Relaxed structures from a DFT study of these cases:
- an O vacancy with added N near the interface of amorphous Al2O3 on amorphous InGaZn4O7
- an O vacancy near the interface of amorphous Al2O3 on amorphous InGaZn4O7

They can include metastable forms and reference structures, such as a clean host or a free molecule. Learned potentials proposed many of the starting structures, and made any amorphous part.

A periodic cell (Al52Ga11In11NO154Zn44, charge +1, net moment 2 μB), relaxed in HSE06:
273
Lattice="11 0 0 0 11 0 0 0 25.5228" pbc="T T T"
Al 3.628 1.347 0.031
Zn 3.576 4.38 0.04
Zn 0.565 1.34 0.173
O 5.523 3.878 0.164
O 8.577 7.767 0.172
Al 10.699 4.586 0.327
Zn 2.259 6.97 0.355
Zn 10.533 7.912 0.415
Zn 5.106 8.642 0.374
Ga 6.653 0.501 0.496
O 7.014 9.733 0.569
In 7.592 5.833 0.664
O 3.216 8.843 0.767
Zn 8.631 2.3 1.401
O 3.011 5.609 1.42
O 6.031 7.207 1.418
O 3.97 1.868 1.687
O 10.445 1.559 1.816
O 6.883 1.363 2.101
O 7.787 3.982 2.053
O 10.882 4.477 2.111
O 0.887 7.604 2.086
In 7.761 8.456 2.107
In 5.74 3.196 2.252
Zn 4.48 6.523 2.364
O 8.676 6.591 2.55
Zn 1.376 5.7 2.557
Zn 2.385 8.9 2.598
Zn 10.714 10.9 2.774
O 9.552 9.357 2.949
Ga 3.077 0.966 3.039
O 1.693 10.688 3.037
Zn 0.348 2.793 3.147
O 4.897 4.876 3.291
Zn 10.505 7.689 3.517
In 8.954 4.822 3.627
O 3.819 7.918 3.606
O 6.978 9.584 3.636
O 4.413 0.015 3.844
Zn 6.326 0.64 3.848
O 2.191 2.442 3.796
O 5.548 2.54 4.357
O 1.978 5.462 4.432
Zn 5.304 8.945 4.432
In 3.467 3.858 4.603
Ga 8.661 10.003 4.595
O 10.227 3.401 4.682
O 10.296 0.159 4.776
Zn 5.783 5.72 4.814
O 0.954 8.396 4.846
O 9.974 6.318 5.013
Zn 2.632 7.31 5.054
Zn 1.078 10.351 5.095
O 7.598 5.008 5.272
O 7.69 0.421 5.354
O 6.373 7.366 5.55
Zn 4.276 0.472 5.729
In 0.405 4.837 5.716
O 8.94 8.635 5.803
Zn 9.424 1.534 5.927
Ga 8.149 6.855 5.896
O 4.651 4.648 6.061
O 2.416 0.214 6.209
In 6.456 3.224 6.17
O 5.107 9.742 6.197
In 10.781 7.97 6.563
O 1.809 3.572 6.668
O 3.271 7.724 6.824
Zn 6.651 10.8 6.91
O 5.386 1.458 7.03
Zn 1.501 1.658 6.99
O 8.192 2.454 7.141
Zn 5.337 8.119 7.207
O 0.569 6.173 7.391
Zn 2.782 9.579 7.449
O 10.706 1.458 7.603
O 0.777 9.416 7.575
O 8.715 6.874 7.728
Zn 4.687 5.132 7.933
O 6.246 4.043 8.183
Zn 2.328 6.796 8.197
Zn 9.69 2.853 8.532
Ga 1.964 3.824 8.512
O 5.594 6.763 8.538
O 6.799 9.66 8.46
Zn 4.231 1.193 8.573
Zn 0.061 10.827 8.652
Zn 6.978 2.362 8.786
Zn 7.298 5.63 8.819
Zn 10.214 5.728 8.882
O 3.852 10.309 8.927
O 2.573 2.141 8.951
O 3.118 5.117 9.091
In 8.355 8.498 9.121
O 8.776 4.465 9.342
O 0.377 4.029 9.374
O 9.52 10.118 9.709
O 2.392 7.751 9.821
O 5.675 1.416 9.943
O 8.552 2.039 10.079
Zn 5.711 10.245 10.076
O 10.416 7.132 10.213
O 1.183 10.98 10.283
O 7.539 7.101 10.419
Zn 5.542 7.307 10.39
In 2.862 9.628 10.685
Ga 8.551 0.358 10.795
Ga 1.063 7.294 10.947
In 2.158 1.702 11.018
Ga 8.413 3.683 11.085
Zn 3.531 5.112 11.099
Zn 0.369 4.385 11.314
O 4.764 8.856 11.251
Ga 5.415 2.458 11.414
O 6.604 3.89 11.375
Zn 10.797 9.998 11.397
O 7.167 10.388 11.377
O 3.732 3.221 11.612
Zn 8.989 6.955 11.724
O 9.591 4.944 11.834
O 3.478 0.32 11.852
O 1.703 5.776 11.928
O 4.934 6.157 11.938
O 1.188 8.786 12.01
O 0.708 2.674 12.146
O 9.745 0.403 12.184
O 9.407 8.616 12.694
Zn 6.457 5.314 12.768
O 8.476 2.688 12.923
Zn 4.76 7.874 12.977
Zn 7.778 9.616 13.028
Ga 10.182 1.946 13.104
O 5.633 1.623 13.15
Al 4.105 0.556 13.455
O 8.001 6.214 13.642
Al 1.992 6.098 13.715
Zn 0.057 8.575 13.667
Zn 9.558 5.126 13.786
O 3.014 7.523 13.869
Zn 4.243 3.343 13.975
Ga 7.09 2.44 14.113
O 6.351 8.314 14.143
Zn 1.517 2.728 14.195
O 3.167 1.738 14.258
O 6.144 4.09 14.332
O 2.655 4.56 14.315
O 0.334 6.657 14.267
O 0.204 1.224 14.39
O 10.579 3.721 14.424
O 4.22 9.994 14.376
O 7.215 10.639 14.616
O 1.243 9.624 14.838
Al 7.599 7.312 14.988
Al 2.85 8.9 14.952
Al 5.806 9.761 15.274
Al 0.37 0.003 15.554
O 7.779 1.914 15.759
O 9.162 7.8 15.834
Al 8.12 0.216 15.976
Al 10.89 6.833 16.028
O 9.7 10.441 15.953
O 4.565 3.246 16.144
Al 10.732 3.794 16.149
Al 5.898 4.774 16.061
O 4.356 5.709 16.069
Al 3.032 4.411 16.208
O 1.49 3.312 16.303
O 6.876 6.371 16.271
N 1.637 6 16.353
O 9.973 5.404 16.538
O 5.329 0.156 16.573
O 3.132 8.331 16.584
O 6.451 8.918 16.719
O 0.9 0.572 17.045
O 7.346 4.13 17.003
Al 9.718 9.034 17.007
Al 4.826 1.787 17.113
O 0.294 8.247 17.104
O 9.84 2.855 17.266
Al 8.467 5.365 17.549
Al 3.584 6.462 17.515
Al 1.605 2.019 17.559
Al 7.94 2.513 17.55
O 7.75 0.076 17.728
Al 6.447 7.493 17.845
O 3.277 1.539 17.945
Al 1.898 8.624 17.856
O 3.138 4.698 18
Al 6.106 10.282 18.002
O 6.144 2.329 18.213
O 5.069 6.575 18.496
O 7.792 6.622 18.602
O 2.437 7.18 18.652
O 9.44 9.452 18.696
O 2.228 10.033 18.821
O 1.086 2.952 18.953
O 8.764 1.928 19.132
Al 10.182 3.088 19.123
O 9.158 4.588 19.087
O 5.984 8.846 19.084
Al 3.336 0.338 19.25
O 5.096 0.146 19.341
Al 8.945 0.171 19.274
Al 2.524 4.173 19.554
Al 5.745 3.092 19.733
O 3.954 3.089 20.137
O 6.465 4.684 20.068
O 1.143 5.303 20.082
Al 5.214 5.921 20.133
O 0.733 8.423 20.117
Al 10.003 8.511 20.071
Al 8.202 5.63 20.171
O 10.674 0.271 20.256
Al 2.026 6.958 20.358
Al 1.182 10.154 20.415
O 9.363 6.993 20.482
Al 5.047 8.642 20.58
O 7.754 10.806 20.565
O 3.584 5.568 20.659
O 2.449 0.416 20.78
Al 6.11 0.347 20.891
O 10.519 3.047 20.957
O 3.319 8.326 20.979
O 5.93 2.073 21.162
O 5.871 7.167 21.207
Al 0.558 4.38 21.433
O 9.527 9.194 21.647
Al 10.749 1.44 21.671
O 5.298 9.981 21.667
Al 4.294 2.622 21.867
O 2.175 3.778 22.037
O 8.372 5.558 22.031
O 1.839 6.646 22.148
Al 9.039 7.303 22.201
Al 8.413 10.488 22.233
O 0.952 10.077 22.345
O 9.24 1.13 22.52
Al 3.287 5.332 22.522
Al 2.356 0.318 22.572
O 3.97 1.138 22.767
O 4.721 4.08 22.829
Al 2.988 8.067 22.754
O 1.078 1.618 22.923
O 6.842 0.324 22.986
O 10.78 4.836 22.967
O 7.644 7.94 23.017
Al 5.986 7.222 23.099
O 4.221 6.824 23.166
Al 8.955 4.593 23.348
O 10.446 7.505 23.279
O 7.562 3.386 23.401
Al 10.627 9.318 23.369
Al 5.072 10.558 23.39
Al 7.903 1.665 23.54
O 3.259 9.846 23.481
Al 0.823 6.362 23.659
Al 1.653 3.266 23.763
O 8.975 9.954 23.894
Al 6.052 4.221 24.01
O 2.283 5.089 24.089
O 5.761 8.869 24.09
O 6.549 5.881 24.221
O 1.946 7.871 24.22
Al 7.714 8.895 24.556
O 3.022 2.731 24.75
Al 2.13 9.574 25.001
O 5.056 0.409 25.079
O 0.397 3.165 25.082
O 9.084 4.745 25.125
O 0.31 9.549 25.075
O 8.02 1.475 25.262
O 0.355 6.155 25.422
O 2.186 0.321 25.505

A periodic cell (Al52Ga11In11NO154Zn44, net moment 1 μB), relaxed in HSE06:
273
Lattice="11 0 0 0 11 0 0 0 25.5228" pbc="T T T"
Al 3.619 1.34 0.032
Zn 3.559 4.375 0.041
Zn 0.553 1.333 0.175
O 5.505 3.867 0.174
O 8.566 7.766 0.175
Al 10.685 4.58 0.326
Zn 2.251 6.959 0.348
Zn 10.522 7.905 0.424
Zn 5.091 8.637 0.369
Ga 6.649 0.499 0.497
O 7.008 9.732 0.569
In 7.58 5.834 0.668
O 3.201 8.833 0.769
Zn 8.624 2.295 1.416
O 2.999 5.605 1.424
O 6.015 7.207 1.422
O 3.957 1.855 1.692
O 10.439 1.55 1.825
O 6.875 1.357 2.106
O 7.773 3.977 2.061
O 10.869 4.471 2.11
O 0.869 7.597 2.093
In 7.75 8.457 2.107
In 5.723 3.188 2.26
Zn 4.467 6.518 2.37
Zn 1.361 5.697 2.559
O 8.656 6.587 2.552
Zn 2.367 8.895 2.602
Zn 10.719 10.893 2.793
Ga 3.061 0.955 3.048
O 9.539 9.357 2.952
O 1.684 10.679 3.046
Zn 0.339 2.79 3.151
O 4.879 4.87 3.302
Zn 10.49 7.689 3.529
In 8.94 4.819 3.632
O 3.802 7.912 3.61
O 6.963 9.579 3.639
O 4.408 0.009 3.842
O 2.182 2.442 3.794
Zn 6.318 0.634 3.853
O 5.545 2.532 4.363
O 1.961 5.458 4.435
Zn 5.287 8.941 4.436
In 3.444 3.856 4.621
Ga 8.646 9.999 4.598
O 10.213 3.395 4.683
O 10.279 0.153 4.787
Zn 5.765 5.711 4.826
O 0.93 8.379 4.854
O 9.958 6.303 5.014
Zn 2.613 7.308 5.06
Zn 1.036 10.328 5.173
O 7.583 5.001 5.279
O 7.677 0.414 5.364
O 6.357 7.359 5.554
Zn 4.274 0.477 5.727
In 0.389 4.83 5.725
O 8.927 8.621 5.79
Zn 9.421 1.53 5.942
Ga 8.131 6.848 5.904
O 4.643 4.633 6.073
O 2.419 0.227 6.201
In 6.451 3.212 6.18
O 5.091 9.739 6.198
In 10.755 7.953 6.581
O 1.801 3.582 6.673
O 3.261 7.724 6.825
Zn 6.639 10.791 6.92
O 5.382 1.452 7.032
Zn 1.519 1.658 7.026
O 8.192 2.451 7.154
Zn 5.345 8.127 7.226
O 0.556 6.169 7.397
Zn 2.786 9.582 7.438
O 0.756 9.47 7.49
O 10.705 1.468 7.605
O 8.716 6.876 7.729
Zn 4.684 5.12 7.948
O 6.248 4.04 8.188
Zn 2.327 6.782 8.196
O 6.777 9.617 8.448
Ga 1.96 3.827 8.526
O 5.595 6.751 8.537
Zn 4.236 1.195 8.588
Zn 9.705 2.853 8.556
Zn 0.057 10.83 8.651
Zn 6.994 2.371 8.804
Zn 7.301 5.622 8.832
O 2.551 2.12 8.911
Zn 10.224 5.723 8.916
O 3.838 10.308 8.921
O 3.112 5.123 9.091
In 8.34 8.478 9.158
O 0.382 4.038 9.403
O 8.779 4.456 9.351
O 9.503 10.119 9.676
O 2.332 7.765 9.796
O 5.698 1.403 9.936
O 8.561 2.038 10.106
Zn 5.683 10.222 10.074
O 10.4 7.138 10.228
O 1.158 10.976 10.284
O 7.535 7.065 10.435
Zn 5.539 7.276 10.397
In 2.84 9.616 10.683
Ga 8.522 0.337 10.773
In 2.157 1.693 11.012
Ga 1.05 7.289 10.977
Ga 8.425 3.69 11.105
Zn 3.502 5.101 11.141
O 4.742 8.827 11.227
Ga 5.407 2.452 11.409
O 6.616 3.868 11.391
Zn 0.367 4.394 11.378
Zn 10.759 9.959 11.389
O 7.161 10.335 11.351
O 3.713 3.191 11.477
O 3.521 0.311 11.792
Zn 8.978 6.926 11.779
O 9.58 4.944 11.871
O 4.931 6.138 11.935
O 1.7 5.785 11.953
O 1.193 8.8 12.006
O 0.657 2.636 12.096
O 9.689 0.361 12.18
O 9.415 8.633 12.65
Zn 6.44 5.296 12.785
O 8.533 2.738 13.005
Zn 4.761 7.869 12.975
Zn 7.778 9.614 13.043
O 5.662 1.614 13.136
Ga 10.188 1.88 13.066
Al 4.117 0.554 13.409
O 7.983 6.199 13.652
Zn 0.039 8.61 13.687
Al 2.002 6.103 13.779
Zn 9.461 5.005 13.873
O 3.039 7.537 13.862
O 3.152 1.746 14.138
Ga 7.106 2.424 14.145
Zn 4.26 3.321 14.084
O 6.355 8.347 14.101
Zn 1.494 2.747 14.22
O 6.152 4.072 14.345
O 2.708 4.549 14.266
O 0.398 6.777 14.294
O 0.183 1.24 14.388
O 4.212 10.016 14.353
O 10.789 3.91 14.495
O 7.208 10.669 14.623
O 1.253 9.68 14.808
Al 2.839 8.916 14.938
Al 7.566 7.328 14.988
Al 5.781 9.789 15.257
Al 0.374 0.031 15.565
O 7.843 1.922 15.795
O 9.016 7.968 15.798
Al 8.107 0.208 16.009
O 9.711 10.507 15.975
Al 5.851 4.792 16.069
O 4.292 5.7 16.06
Al 0.027 6.82 16.056
O 4.596 3.245 16.172
Al 0.059 4.141 16.23
Al 2.957 4.396 16.218
O 1.648 3.099 16.259
O 6.79 6.402 16.253
N 1.46 5.667 16.352
O 9.838 5.599 16.488
O 5.348 0.198 16.558
O 3.108 8.358 16.572
O 6.262 8.898 16.707
O 7.335 4.182 16.973
Al 9.698 9.058 16.981
O 0.922 0.482 17.093
O 0.286 8.278 17.071
Al 4.869 1.803 17.157
O 10.006 3.126 17.227
Al 8.066 2.645 17.483
Al 8.446 5.419 17.54
Al 3.484 6.461 17.479
Al 1.635 1.943 17.565
O 7.733 10.929 17.732
Al 6.37 7.482 17.82
Al 1.887 8.652 17.831
O 3.313 1.506 17.976
O 3.136 4.694 18.019
Al 6.066 10.247 17.981
O 6.213 2.343 18.233
O 4.988 6.588 18.484
O 7.714 6.626 18.611
O 2.381 7.199 18.646
O 9.489 9.441 18.698
O 8.907 1.879 18.931
O 2.234 10.009 18.865
O 1.14 2.924 18.954
Al 10.246 3.138 19.059
O 9.093 4.577 19.093
O 5.979 8.835 19.1
Al 8.955 0.139 19.219
O 5.103 0.138 19.336
Al 3.342 0.316 19.274
Al 2.519 4.151 19.552
Al 5.752 3.094 19.734
O 6.43 4.695 20.082
O 1.121 5.288 20.073
Al 5.173 5.929 20.108
Al 10.001 8.501 20.077
O 3.961 3.083 20.154
Al 8.15 5.637 20.165
O 0.723 8.407 20.178
O 10.687 0.25 20.284
Al 2.005 6.954 20.349
Al 1.184 10.136 20.44
O 9.331 6.99 20.474
Al 5.042 8.636 20.584
O 7.786 10.859 20.558
O 3.558 5.563 20.666
O 2.458 0.401 20.806
Al 6.122 0.34 20.856
O 10.511 3.047 20.92
O 3.317 8.322 20.992
O 5.943 2.063 21.164
O 5.849 7.153 21.212
Al 0.539 4.377 21.43
Al 10.746 1.449 21.652
O 9.507 9.184 21.652
O 5.315 9.986 21.663
Al 4.314 2.607 21.87
O 2.149 3.781 22.044
O 8.348 5.557 22.034
O 1.824 6.634 22.149
Al 9.02 7.3 22.196
Al 8.427 10.509 22.227
O 0.957 10.06 22.38
O 9.247 1.149 22.532
Al 3.268 5.324 22.52
Al 2.352 0.313 22.589
O 3.971 1.135 22.785
O 4.706 4.066 22.842
Al 2.977 8.058 22.754
O 1.069 1.617 22.921
O 6.853 0.318 23.004
O 10.758 4.826 22.967
O 7.631 7.924 23.027
Al 5.971 7.21 23.098
O 4.206 6.813 23.18
Al 8.935 4.596 23.348
O 10.429 7.495 23.28
O 7.547 3.382 23.412
Al 10.619 9.306 23.376
Al 5.075 10.558 23.385
O 3.265 9.838 23.489
Al 7.904 1.665 23.551
Al 0.807 6.355 23.655
Al 1.639 3.259 23.761
O 8.972 9.953 23.894
Al 6.036 4.213 24.02
O 2.268 5.083 24.096
O 5.754 8.865 24.091
O 6.53 5.873 24.234
O 1.931 7.866 24.219
Al 7.705 8.895 24.55
O 3 2.724 24.762
Al 2.119 9.565 24.998
O 5.051 0.407 25.084
O 0.38 3.157 25.083
O 9.069 4.745 25.129
O 0.299 9.537 25.089
O 8.02 1.476 25.274
O 0.343 6.149 25.424
O 2.175 0.313 25.496

A periodic cell (Al52Ga11In11NO154Zn44, net moment 1 μB), relaxed in HSE06:
273
Lattice="11 0 0 0 11 0 0 0 25.5228" pbc="T T T"
Al 3.619 1.347 0.037
Zn 3.569 4.39 0.037
Zn 0.557 1.344 0.181
O 5.518 3.886 0.167
O 8.563 7.764 0.166
Al 10.69 4.59 0.329
Zn 2.242 6.974 0.362
Zn 10.519 7.912 0.415
Zn 5.092 8.637 0.365
Ga 6.646 0.501 0.496
O 7.004 9.732 0.566
In 7.577 5.83 0.661
O 3.204 8.843 0.771
Zn 8.622 2.297 1.414
O 3.001 5.613 1.424
O 6.015 7.205 1.416
O 3.961 1.864 1.694
O 10.438 1.558 1.825
O 6.872 1.363 2.102
O 7.776 3.982 2.059
O 10.873 4.481 2.113
O 0.875 7.604 2.091
In 7.751 8.455 2.102
In 5.724 3.199 2.261
Zn 4.467 6.524 2.375
O 8.66 6.589 2.546
Zn 1.368 5.703 2.569
Zn 2.373 8.902 2.61
Zn 10.722 10.899 2.789
O 9.541 9.361 2.939
Ga 3.061 0.964 3.048
O 1.685 10.686 3.046
Zn 0.34 2.797 3.153
O 4.878 4.878 3.306
Zn 10.496 7.697 3.532
In 8.944 4.827 3.633
O 3.801 7.914 3.62
O 6.962 9.581 3.628
O 4.406 0.016 3.843
O 2.183 2.45 3.795
Zn 6.312 0.643 3.852
O 5.546 2.545 4.359
O 1.964 5.464 4.443
Zn 5.296 8.938 4.439
In 3.446 3.86 4.632
Ga 8.644 10.006 4.585
O 10.215 3.4 4.684
O 10.276 0.157 4.779
Zn 5.761 5.718 4.834
O 0.929 8.38 4.861
O 9.968 6.305 5.016
Zn 2.615 7.314 5.077
Zn 1.026 10.327 5.178
O 7.586 5.018 5.278
O 7.674 0.418 5.352
O 6.351 7.367 5.56
Zn 4.262 0.468 5.729
In 0.393 4.833 5.734
O 8.929 8.624 5.769
Zn 9.421 1.539 5.931
Ga 8.127 6.86 5.902
O 4.643 4.642 6.084
O 2.409 0.221 6.209
In 6.448 3.221 6.18
O 5.093 9.74 6.196
In 10.746 7.939 6.588
O 1.809 3.584 6.673
O 3.247 7.728 6.85
Zn 6.635 10.804 6.91
O 5.375 1.456 7.021
Zn 1.519 1.662 7.032
O 8.189 2.456 7.138
Zn 5.324 8.132 7.234
O 0.564 6.163 7.415
O 0.741 9.46 7.499
Zn 2.764 9.585 7.455
O 10.702 1.47 7.595
O 8.738 6.91 7.724
Zn 4.686 5.12 7.972
O 6.257 4.044 8.187
Zn 2.327 6.789 8.241
Zn 9.704 2.863 8.542
Ga 1.976 3.834 8.527
O 5.603 6.759 8.541
O 6.77 9.652 8.452
Zn 4.239 1.181 8.579
Zn 0.042 10.833 8.646
Zn 6.996 2.368 8.797
Zn 7.311 5.632 8.832
O 2.562 2.121 8.899
O 3.844 10.297 8.925
Zn 10.25 5.726 8.953
O 3.119 5.12 9.117
In 8.334 8.515 9.13
O 8.791 4.472 9.337
O 0.397 4.013 9.412
O 9.505 10.128 9.697
O 5.688 1.407 9.93
O 2.375 7.731 9.867
O 8.562 2.045 10.071
Zn 5.707 10.242 10.095
O 10.464 7.123 10.274
O 1.184 10.966 10.251
O 7.546 7.099 10.412
Zn 5.536 7.281 10.405
In 2.858 9.61 10.693
Ga 8.57 0.377 10.823
In 2.153 1.688 10.984
Ga 8.427 3.679 11.101
Ga 1.102 7.259 11.07
Zn 3.48 5.102 11.24
O 4.771 8.844 11.255
Ga 5.413 2.469 11.393
O 6.612 3.892 11.362
Zn 0.408 4.397 11.374
Zn 10.793 9.977 11.388
O 7.172 10.41 11.38
O 3.713 3.178 11.5
Zn 8.993 6.964 11.729
O 3.488 0.311 11.825
O 9.601 4.929 11.836
O 4.955 6.144 11.951
O 1.205 8.816 12.036
O 1.711 5.759 12.051
O 9.805 0.434 12.161
O 0.74 2.661 12.152
O 9.4 8.667 12.646
Zn 6.483 5.304 12.782
O 8.472 2.634 12.887
Zn 4.734 7.845 12.995
Zn 7.743 9.595 13.028
O 5.629 1.64 13.14
Ga 10.203 1.978 13.118
Al 4.117 0.526 13.427
O 8.017 6.246 13.611
Zn 0.025 8.597 13.674
Zn 9.678 5.278 13.782
O 2.997 7.523 13.887
Al 1.987 6.052 14.025
Ga 7.128 2.426 14.112
Zn 4.327 3.238 14.059
O 6.357 8.319 14.126
Zn 1.574 2.703 14.164
O 2.761 4.427 14.225
O 0.196 6.681 14.195
O 3.187 1.653 14.294
O 6.211 4.074 14.34
O 4.231 9.974 14.344
O 0.209 1.25 14.412
O 10.555 3.738 14.395
O 7.21 10.64 14.62
O 1.231 9.635 14.841
Al 2.844 8.916 14.946
Al 7.613 7.324 14.976
Al 5.796 9.752 15.266
Al 0.373 0.017 15.565
O 7.795 1.9 15.771
O 9.128 7.83 15.835
Al 8.116 0.197 15.99
O 4.407 5.693 16.033
Al 0.075 6.813 16.03
O 9.709 10.454 15.973
O 4.607 3.23 16.142
Al 10.757 3.808 16.115
Al 3.049 4.429 16.14
Al 5.938 4.777 16.055
N 1.839 6.094 16.061
O 1.505 3.323 16.266
O 6.902 6.369 16.252
O 5.329 0.152 16.566
O 10.076 5.441 16.568
O 3.161 8.405 16.587
O 6.397 8.898 16.71
O 7.393 4.149 16.995
Al 9.727 9.014 16.995
O 0.917 0.588 17.051
Al 4.846 1.779 17.115
O 0.314 8.254 17.103
O 9.859 2.889 17.246
Al 3.477 6.457 17.423
Al 1.627 2.044 17.529
Al 7.969 2.54 17.534
Al 8.519 5.394 17.53
O 7.735 0.028 17.735
Al 6.412 7.463 17.815
Al 1.919 8.639 17.847
O 3.288 1.548 17.941
O 3.121 4.685 17.95
Al 6.085 10.251 17.987
O 6.167 2.336 18.213
O 5.018 6.563 18.441
O 7.773 6.614 18.591
O 2.446 7.209 18.664
O 9.459 9.447 18.692
O 2.21 10.042 18.835
O 1.096 2.959 18.933
O 8.794 1.913 19.092
Al 10.2 3.095 19.099
O 9.166 4.592 19.085
O 5.972 8.829 19.083
Al 3.32 0.348 19.244
O 5.082 0.139 19.326
Al 8.939 0.156 19.254
Al 2.519 4.186 19.503
Al 5.737 3.101 19.723
O 3.944 3.101 20.122
O 6.45 4.693 20.058
O 1.146 5.3 20.078
Al 5.191 5.935 20.08
Al 10.003 8.512 20.072
Al 8.186 5.631 20.152
O 0.729 8.42 20.154
O 10.671 0.261 20.266
Al 2.03 6.965 20.352
Al 1.179 10.152 20.421
O 9.342 7 20.473
Al 5.037 8.645 20.576
O 7.752 10.82 20.563
O 3.577 5.575 20.651
O 2.445 0.424 20.787
Al 6.099 0.349 20.858
O 10.529 3.039 20.942
O 3.314 8.34 20.995
O 5.912 2.071 21.151
O 5.852 7.161 21.194
Al 0.569 4.369 21.425
O 9.517 9.195 21.65
Al 10.745 1.437 21.667
O 5.301 9.991 21.661
Al 4.271 2.629 21.854
O 2.182 3.769 22.047
O 8.37 5.553 22.024
O 1.838 6.641 22.148
Al 9.029 7.3 22.193
Al 8.406 10.495 22.23
O 0.947 10.082 22.359
O 9.237 1.135 22.525
Al 3.285 5.333 22.512
Al 2.349 0.323 22.576
O 3.961 1.147 22.771
O 4.714 4.077 22.829
Al 2.984 8.067 22.757
O 1.068 1.622 22.93
O 6.84 0.326 23.001
O 10.783 4.824 22.962
O 7.634 7.934 23.01
Al 5.977 7.216 23.083
O 4.215 6.822 23.17
Al 8.954 4.591 23.341
O 10.438 7.499 23.273
O 7.558 3.384 23.404
Al 10.616 9.315 23.365
Al 5.069 10.568 23.384
Al 7.901 1.665 23.548
O 3.257 9.85 23.487
Al 0.82 6.359 23.654
Al 1.646 3.269 23.768
O 8.965 9.951 23.893
Al 6.045 4.219 24.006
O 2.279 5.091 24.091
O 5.755 8.869 24.084
O 6.541 5.879 24.216
O 1.939 7.872 24.221
Al 7.7 8.893 24.547
O 3.01 2.734 24.764
Al 2.12 9.575 25
O 5.048 0.414 25.081
O 0.389 3.168 25.089
O 9.077 4.748 25.122
O 0.299 9.543 25.076
O 8.018 1.477 25.27
O 0.345 6.157 25.42
O 2.175 0.321 25.508
